Relaxed structures from a DFT study of these cases:
- interstitial Cl in Ta2N (P-31m)
- a neutral N vacancy in Ta2N (P-31m); the lowest of the inequivalent N sites
- Cl trapped at a vacancy of N in Ta2N (P-31m); the lowest of the inequivalent N sites
- a neutral Ta vacancy in Ta2N (P-31m)
- Cl trapped at a vacancy of Ta in Ta2N (P-31m)
- Cl migration by the interstitial mechanism in Ta2N (P-31m); at rest Cl takes a site of N and pushes that atom out

They can include metastable forms, forms that only their symmetry keeps from distorting, and reference structures, such as a clean host or a free molecule. Many lattices were held, and may come from another functional. Learned potentials proposed many of the starting structures, and made any amorphous part.

A supercell (35 N and 72 Ta atoms), relaxed in r2SCAN:
107
Lattice="-5.2978 9.176 4.9367 5.2978 9.176 -4.9367 -10.5956 0 -4.9367" pbc="T T T"
Ta -6.173 7.649 -8.669
Ta -6.181 10.714 -8.662
Ta -3.53 9.176 -8.65
N -5.299 6.121 -7.406
N -2.65 7.647 -7.394
Ta -7.066 6.119 -6.156
Ta -7.07 9.178 -6.153
Ta -4.421 10.706 -6.16
Ta -7.069 12.252 -6.162
Ta -4.419 7.645 -6.147
Ta -1.767 9.179 -6.147
N -7.942 4.592 -4.937
N -5.301 9.177 -4.937
N 0.001 9.177 -4.937
N -7.955 13.774 -4.937
N -2.65 13.757 -4.937
Ta -6.185 1.521 -3.732
Ta -8.825 3.059 -3.718
Ta -3.534 3.053 -3.72
Ta -11.477 4.604 -3.721
Ta -6.18 4.586 -3.718
Ta -0.886 4.583 -3.713
Ta -8.827 6.114 -3.721
Ta -3.536 6.116 -3.726
Ta 1.766 6.119 -3.718
Ta -11.496 7.636 -3.698
Ta -0.881 7.645 -3.726
Ta -6.185 7.651 -3.713
Ta -8.848 9.171 -3.711
Ta -3.532 9.179 -3.726
Ta 1.77 9.178 -3.72
Ta -11.495 10.7 -3.722
Ta -6.186 10.709 -3.72
Ta -0.879 10.706 -3.714
Ta -8.839 12.23 -3.725
Ta -3.535 12.234 -3.718
Ta 1.768 12.252 -3.711
Ta -11.483 13.769 -3.718
Ta -6.188 13.771 -3.732
Ta -0.889 13.762 -3.721
Ta -8.832 15.296 -3.713
Ta -3.536 15.288 -3.719
Ta -6.183 16.82 -3.713
N -7.945 1.527 -2.469
N -10.6 3.062 -2.47
N -5.294 3.055 -2.468
N -10.577 6.106 -2.468
N -5.296 6.116 -2.467
N -0.001 6.121 -2.467
N -7.953 7.648 -2.467
N -2.65 7.647 -2.479
N 2.648 7.653 -2.468
N -7.954 10.702 -2.468
N -2.653 10.703 -2.467
N 2.648 10.712 -2.468
N -10.598 12.23 -2.47
N -5.304 12.232 -2.468
N 0.002 12.238 -2.467
N -5.302 15.292 -2.469
N -0.02 15.282 -2.468
Ta -4.411 1.532 -1.216
Ta -7.063 3.058 -1.219
Ta -1.759 3.054 -1.211
Ta -9.709 4.587 -1.216
Ta -4.409 4.595 -1.205
Ta 0.885 4.593 -1.218
Ta -12.361 6.137 -1.238
Ta -7.062 6.112 -1.218
Ta -1.765 6.12 -1.224
Ta -9.726 7.636 -1.215
Ta -4.415 7.644 -1.224
Ta 0.873 7.649 -1.204
Ta -12.38 9.167 -1.238
Ta -7.073 9.171 -1.211
Ta -1.77 9.176 -1.223
Ta -9.727 10.694 -1.225
Ta -4.413 10.697 -1.205
Ta 0.882 10.714 -1.211
Ta -12.364 12.24 -1.216
Ta -7.064 12.229 -1.216
Ta -1.773 12.235 -1.218
Ta -9.712 13.759 -1.223
Ta -4.417 13.762 -1.219
Ta 0.879 13.78 -1.215
Ta -7.062 15.292 -1.211
Ta -1.771 15.29 -1.216
Ta -4.412 16.827 -1.223
N -2.643 4.598 0
N -15.882 9.177 0
N -10.602 9.165 0
N -5.294 9.165 0
N -0.013 9.177 0.001
N -7.948 13.761 0
N -2.656 13.768 0
Ta -3.534 6.137 1.238
Ta -6.17 7.636 1.215
Ta -8.823 9.171 1.212
Ta -3.516 9.168 1.238
Ta -6.169 10.694 1.226
Ta -3.531 12.24 1.216
N -7.943 7.648 2.467
N -7.942 10.702 2.469
N -2.65 10.728 2.469
N -5.297 12.23 2.47
Ta -4.399 7.636 3.698
Ta -7.048 9.17 3.711
Ta -4.4 10.7 3.722

A supercell (35 N and 72 Ta atoms), relaxed in r2SCAN:
107
Lattice="-5.2978 9.176 4.9367 5.2978 9.176 -4.9367 -10.5956 0 -4.9367" pbc="T T T"
Ta -6.184 7.644 -8.672
Ta -3.53 9.176 -8.672
Ta -6.183 10.708 -8.672
N -5.297 6.132 -7.407
N -7.936 7.656 -7.407
N -2.664 7.652 -7.407
N -7.936 10.696 -7.407
N -2.664 10.7 -7.407
N -5.296 12.219 -7.407
Ta -7.064 6.119 -6.159
Ta -1.769 9.176 -6.159
Ta -7.064 12.233 -6.159
Ta -4.413 7.642 -6.135
Ta -7.07 9.176 -6.135
Ta -4.413 10.71 -6.135
N -7.947 4.59 -4.939
N -2.65 4.588 -4.937
N -5.299 9.176 -4.924
N -0.003 9.176 -4.939
N -7.947 13.762 -4.939
Ta -6.186 1.525 -3.72
Ta -8.82 3.076 -3.696
Ta -3.531 3.06 -3.716
Ta -11.481 4.582 -3.72
Ta -6.179 4.586 -3.722
Ta -0.886 4.587 -3.716
Ta -8.834 6.119 -3.722
Ta -3.534 6.119 -3.726
Ta 1.771 6.119 -3.72
Ta -11.48 7.649 -3.716
Ta -6.182 7.646 -3.712
Ta -0.884 7.643 -3.721
Ta -8.829 9.176 -3.726
Ta -3.532 9.176 -3.711
Ta 1.744 9.176 -3.696
Ta -11.48 10.703 -3.716
Ta -6.182 10.706 -3.711
Ta -0.884 10.709 -3.722
Ta -8.834 12.233 -3.722
Ta -3.534 12.233 -3.726
Ta 1.771 12.232 -3.72
Ta -11.481 13.77 -3.72
Ta -6.179 13.766 -3.722
Ta -0.886 13.765 -3.716
Ta -8.82 15.275 -3.696
Ta -3.531 15.292 -3.716
Ta -6.186 16.827 -3.72
N -5.299 3.058 -2.469
N -10.597 6.117 -2.469
N -5.299 6.113 -2.469
N -0.001 6.117 -2.469
N -7.952 7.644 -2.469
N -2.646 7.644 -2.469
N -7.952 10.707 -2.469
N -2.646 10.707 -2.469
N -10.597 12.235 -2.469
N -5.299 12.239 -2.469
N -0.001 12.235 -2.469
N -5.299 15.294 -2.469
Ta -4.411 1.525 -1.217
Ta -7.067 3.059 -1.221
Ta -1.777 3.077 -1.242
Ta -9.712 4.587 -1.221
Ta -4.419 4.586 -1.216
Ta 0.883 4.582 -1.217
Ta -12.368 6.119 -1.217
Ta -7.064 6.119 -1.211
Ta -1.764 6.119 -1.216
Ta -9.714 7.643 -1.216
Ta -4.415 7.646 -1.226
Ta 0.882 7.649 -1.221
Ta -12.342 9.176 -1.241
Ta -7.066 9.176 -1.226
Ta -1.769 9.176 -1.211
Ta -9.714 10.709 -1.216
Ta -4.415 10.706 -1.226
Ta 0.882 10.703 -1.221
Ta -12.368 12.232 -1.217
Ta -7.064 12.233 -1.211
Ta -1.764 12.233 -1.216
Ta -9.712 13.765 -1.221
Ta -4.419 13.766 -1.216
Ta 0.883 13.77 -1.217
Ta -7.067 15.293 -1.221
Ta -1.777 15.275 -1.241
Ta -4.411 16.827 -1.217
N -7.948 4.588 0
N -2.651 4.59 0.002
N -10.595 9.176 0.001
N -5.299 9.176 -0.013
N -0.001 9.176 0
N -2.651 13.762 0.002
Ta -3.534 6.119 1.221
Ta -6.184 7.642 1.197
Ta -8.829 9.176 1.221
Ta -3.528 9.176 1.197
Ta -6.185 10.71 1.197
Ta -3.534 12.233 1.221
N -5.301 6.132 2.47
N -7.934 7.652 2.47
N -2.662 7.656 2.47
N -7.934 10.7 2.47
N -2.662 10.696 2.47
N -5.301 12.22 2.47
Ta -4.414 7.644 3.735
Ta -7.068 9.176 3.734
Ta -4.414 10.708 3.735

A supercell (1 Cl, 35 N and 72 Ta atoms), relaxed in r2SCAN:
108
Lattice="-5.2978 9.176 4.9367 5.2978 9.176 -4.9367 -10.5956 0 -4.9367" pbc="T T T"
N -5.314 9.19 -9.852
Ta -6.187 7.652 -8.628
Ta -3.538 9.176 -8.64
Ta -6.186 10.702 -8.646
N -5.298 6.117 -7.4
N -2.65 7.646 -7.399
N -2.65 10.706 -7.4
N -5.293 12.224 -7.407
Ta -7.059 9.172 -6.15
Ta -4.409 10.7 -6.151
Ta -7.064 6.129 -6.145
Ta -4.412 7.646 -6.149
Ta -1.768 9.173 -6.15
Ta -7.058 12.208 -6.143
N -7.945 4.589 -4.936
N -2.649 4.589 -4.936
N -5.297 9.175 -4.936
N -0.002 9.175 -4.937
N -7.951 13.743 -4.915
N -2.649 13.762 -4.936
Ta -11.323 7.589 -3.81
Ta -6.175 1.532 -3.693
Ta -8.825 3.046 -3.731
Ta -3.533 3.064 -3.723
Ta -11.484 4.567 -3.729
Ta -6.172 4.582 -3.728
Ta -0.885 4.596 -3.722
Ta -8.791 6.094 -3.697
Ta -3.531 6.12 -3.723
Ta 1.766 6.128 -3.728
Ta -6.174 7.644 -3.721
Ta -0.887 7.646 -3.723
Ta -8.804 9.183 -3.73
Ta -3.53 9.173 -3.723
Ta 1.76 9.172 -3.722
Ta -11.458 10.711 -3.728
Ta -6.175 10.702 -3.721
Ta -0.89 10.7 -3.722
Ta -8.825 12.231 -3.71
Ta -3.542 12.23 -3.728
Ta 1.759 12.208 -3.73
Ta -0.924 13.742 -3.696
Ta -11.47 13.775 -3.732
Ta -6.182 13.756 -3.692
Ta -8.828 15.288 -3.704
Ta -3.547 15.296 -3.732
Ta -6.179 16.827 -3.704
N -2.653 1.531 -2.469
N -5.298 3.058 -2.469
N -0.007 3.069 -2.466
N -10.571 6.102 -2.468
N -5.299 6.117 -2.473
N 0 6.117 -2.473
N -7.935 7.647 -2.466
N -2.649 7.646 -2.474
N 2.648 7.647 -2.468
N -7.943 10.707 -2.468
N -2.649 10.706 -2.473
N 2.648 10.701 -2.468
N -10.59 12.245 -2.47
N -5.299 12.234 -2.467
N -0.006 12.224 -2.466
N -5.298 15.293 -2.463
N -0.024 15.279 -2.468
N -2.661 16.824 -2.471
Ta -4.421 1.526 -1.215
Ta -7.054 3.054 -1.208
Ta -1.771 3.055 -1.227
Ta -9.673 4.565 -1.239
Ta -4.414 4.58 -1.245
Ta 0.874 4.599 -1.204
Ta -7.05 6.12 -1.204
Ta -1.769 6.112 -1.233
Ta -9.698 7.661 -1.208
Ta -4.418 7.651 -1.232
Ta 0.888 7.651 -1.244
Ta -7.064 9.181 -1.226
Ta -1.761 9.176 -1.232
Ta -9.694 10.724 -1.207
Ta -4.422 10.708 -1.243
Ta 0.887 10.702 -1.226
Ta -7.063 12.24 -1.214
Ta -1.771 12.221 -1.204
Ta -12.362 12.281 -1.239
Ta 0.888 13.743 -1.207
Ta -9.712 13.772 -1.215
Ta -4.424 13.758 -1.208
Ta -7.066 15.296 -1.213
Ta -1.806 15.27 -1.24
Ta -4.422 16.82 -1.215
Ta -12.232 6.01 -1.125
Ta -12.335 9.339 -1.127
N -2.646 4.566 -0.021
N -10.578 9.183 0.02
N -5.317 9.183 -0.02
N 0.015 9.189 -0.02
N -2.651 13.765 0
Ta -3.661 6.01 1.125
Ta -3.559 9.34 1.127
Ta -6.196 7.662 1.208
Ta -8.831 9.181 1.226
Ta -6.2 10.724 1.207
Ta -3.531 12.281 1.24
Cl -2.651 7.644 2.468
N -2.649 10.735 2.469
Ta -7.09 9.184 3.731
Ta -4.436 10.712 3.73
Ta -4.572 7.589 3.812

A supercell (36 N and 71 Ta atoms), relaxed in r2SCAN:
107
Lattice="-5.2978 9.176 4.9367 5.2978 9.176 -4.9367 -10.5956 0 -4.9367" pbc="T T T"
Ta -6.138 7.634 -8.733
Ta -3.543 9.132 -8.733
Ta -6.196 10.73 -8.644
N -5.307 6.113 -7.394
N -7.914 7.649 -7.433
N -2.642 7.653 -7.394
N -2.669 10.678 -7.433
N -5.307 12.244 -7.399
Ta -7.06 6.114 -6.166
Ta -7.059 9.174 -6.166
Ta -1.766 9.171 -6.166
Ta -4.416 10.7 -6.166
Ta -7.084 12.268 -6.151
Ta -4.411 7.638 -6.141
N -7.97 13.803 -4.954
N -7.948 4.59 -4.94
N -2.647 4.584 -4.933
N -5.3 9.178 -4.94
N -0.002 9.178 -4.94
Ta -6.176 1.53 -3.72
Ta -8.835 3.048 -3.723
Ta -3.531 3.052 -3.718
Ta -11.488 4.605 -3.714
Ta -6.185 4.59 -3.72
Ta -0.879 4.583 -3.718
Ta -8.828 6.122 -3.722
Ta -3.535 6.122 -3.729
Ta 1.762 6.113 -3.72
Ta -11.445 7.642 -3.736
Ta -6.185 7.654 -3.719
Ta -0.884 7.651 -3.72
Ta -8.826 9.182 -3.721
Ta -3.537 9.182 -3.719
Ta 1.777 9.175 -3.723
Ta -11.484 10.711 -3.722
Ta -6.185 10.712 -3.727
Ta -0.889 10.705 -3.722
Ta -8.836 12.238 -3.729
Ta -3.54 12.234 -3.721
Ta 1.755 12.251 -3.714
Ta -0.897 13.732 -3.736
Ta -11.473 13.77 -3.731
Ta -6.181 13.771 -3.729
Ta -3.536 15.3 -3.722
Ta -6.19 16.821 -3.731
Ta -8.804 15.248 -3.622
N -2.643 1.527 -2.462
N -5.296 3.069 -2.462
N -0.002 3.052 -2.462
N -10.59 6.12 -2.463
N -5.302 6.116 -2.474
N -0.011 6.12 -2.462
N -2.647 7.649 -2.474
N -13.217 7.681 -2.476
N -7.946 7.65 -2.467
N -7.943 10.708 -2.469
N -2.654 10.706 -2.467
N 2.644 10.718 -2.462
N -10.601 12.234 -2.47
N -5.303 12.232 -2.469
N -0.006 12.231 -2.462
N -5.296 15.297 -2.47
N -0.045 15.286 -2.476
Ta -4.411 1.531 -1.216
Ta -7.075 3.053 -1.231
Ta -1.768 3.061 -1.209
Ta -9.729 4.588 -1.216
Ta -4.429 4.602 -1.19
Ta 0.879 4.585 -1.216
Ta -7.07 6.114 -1.218
Ta -1.772 6.136 -1.19
Ta -12.393 6.186 -1.228
Ta -4.416 7.647 -1.235
Ta -9.706 7.652 -1.213
Ta 0.892 7.653 -1.231
Ta -12.369 9.172 -1.232
Ta -7.063 9.175 -1.21
Ta -1.761 9.179 -1.217
Ta -9.716 10.698 -1.223
Ta -4.416 10.704 -1.21
Ta 0.89 10.72 -1.216
Ta -12.361 12.227 -1.214
Ta -7.061 12.228 -1.216
Ta -1.775 12.231 -1.213
Ta -9.706 13.75 -1.218
Ta -4.408 13.763 -1.223
Ta 0.837 13.825 -1.228
Ta -7.056 15.281 -1.217
Ta -1.761 15.297 -1.232
Ta -4.41 16.818 -1.214
N -0.007 0.011 0.003
N -7.959 4.581 -0.01
N -2.665 4.614 0.017
N -10.59 9.182 0.005
N -5.29 9.162 -0.005
N 0.011 9.182 -0.01
N -2.658 13.761 0.005
Ta -6.164 7.59 1.206
Ta -3.493 9.132 1.206
Ta -8.823 9.175 1.228
Ta -6.162 10.671 1.237
Ta -3.536 12.227 1.228
Ta -3.544 6.137 1.319
N -7.935 7.656 2.471
N -2.663 10.698 2.471
Ta -7.035 9.165 3.736
Ta -4.42 10.673 3.736

A supercell (1 Cl, 36 N and 71 Ta atoms), relaxed in r2SCAN:
108
Lattice="-5.2978 9.176 4.9367 5.2978 9.176 -4.9367 -10.5956 0 -4.9367" pbc="T T T"
Ta -6.189 7.684 -8.694
Ta -3.557 9.202 -8.694
Ta -6.217 10.769 -8.631
Ta -7.054 6.119 -6.163
Ta -4.412 7.642 -6.166
Ta -7.056 9.177 -6.16
Ta -1.771 9.169 -6.163
Ta -4.418 10.7 -6.159
Ta -7.068 12.243 -6.151
Cl -9.43 16.325 -5.328
N -7.947 13.766 -5.004
N -10.669 0.128 -4.866
N -7.947 4.597 -4.943
N -2.646 4.584 -4.92
N -5.296 9.174 -4.943
N -0.006 9.181 -4.943
Ta -11.427 7.633 -3.757
Ta -0.897 13.713 -3.757
Ta -6.177 1.53 -3.732
Ta -3.532 3.05 -3.715
Ta -8.835 3.065 -3.724
Ta -11.488 4.608 -3.723
Ta -6.188 4.592 -3.719
Ta -0.874 4.584 -3.715
Ta -8.822 6.114 -3.71
Ta -3.533 6.12 -3.721
Ta 1.765 6.115 -3.733
Ta -6.181 7.649 -3.724
Ta -0.882 7.655 -3.719
Ta -8.815 9.17 -3.726
Ta -3.533 9.178 -3.724
Ta 1.764 9.184 -3.724
Ta -11.485 10.696 -3.718
Ta -6.178 10.702 -3.718
Ta -0.883 10.698 -3.71
Ta -8.845 12.189 -3.743
Ta -3.534 12.22 -3.727
Ta 1.755 12.254 -3.723
Ta -11.499 13.761 -3.712
Ta -6.132 13.755 -3.743
Ta -3.52 15.296 -3.718
Ta -6.166 16.839 -3.712
Ta -8.661 15.005 -3.473
N -7.963 1.516 -2.488
N -2.647 1.532 -2.463
N -10.599 3.082 -2.457
N -5.299 3.064 -2.47
N -0.003 3.059 -2.463
N -10.586 6.118 -2.461
N -5.3 6.12 -2.475
N -0.003 6.122 -2.47
N -7.936 7.65 -2.467
N -13.164 7.668 -2.523
N -2.649 7.65 -2.475
N 2.668 7.654 -2.488
N -7.937 10.702 -2.462
N -2.655 10.699 -2.466
N 2.631 10.72 -2.457
N -10.595 12.225 -2.465
N -5.299 12.225 -2.461
N -0.004 12.227 -2.461
N -0.059 15.234 -2.525
N -10.594 15.295 -2.496
N -5.289 15.288 -2.464
N -7.948 16.824 -2.495
Ta -12.323 9.171 -1.259
Ta -1.78 15.258 -1.26
Ta -4.417 1.537 -1.213
Ta -7.08 3.049 -1.245
Ta -1.772 3.07 -1.218
Ta -9.705 4.59 -1.224
Ta -4.427 4.598 -1.204
Ta 0.879 4.595 -1.213
Ta -7.06 6.115 -1.216
Ta -1.768 6.134 -1.205
Ta -12.353 6.162 -1.249
Ta -4.415 7.647 -1.23
Ta -9.69 7.651 -1.207
Ta 0.9 7.656 -1.244
Ta -7.056 9.174 -1.209
Ta -1.765 9.172 -1.216
Ta -9.71 10.696 -1.224
Ta -4.415 10.698 -1.209
Ta 0.878 10.7 -1.224
Ta -12.365 12.235 -1.218
Ta -7.066 12.239 -1.213
Ta -1.78 12.218 -1.207
Ta -9.718 13.742 -1.196
Ta -4.406 13.758 -1.224
Ta 0.841 13.78 -1.25
Ta -7.041 15.289 -1.196
Ta -4.412 16.826 -1.218
N -7.955 4.575 -0.014
N -2.662 4.613 0.003
N -10.581 9.18 0.009
N -5.288 9.161 0.002
N 0.016 9.178 -0.014
N -2.658 13.754 0.009
Ta -6.16 7.59 1.211
Ta -3.493 9.13 1.211
Ta -8.816 9.174 1.23
Ta -6.165 10.678 1.233
Ta -3.536 12.222 1.23
Ta -3.539 6.131 1.281
N -7.929 7.656 2.476
N -2.664 10.695 2.476
Ta -7.053 9.181 3.74
Ta -4.424 10.699 3.74
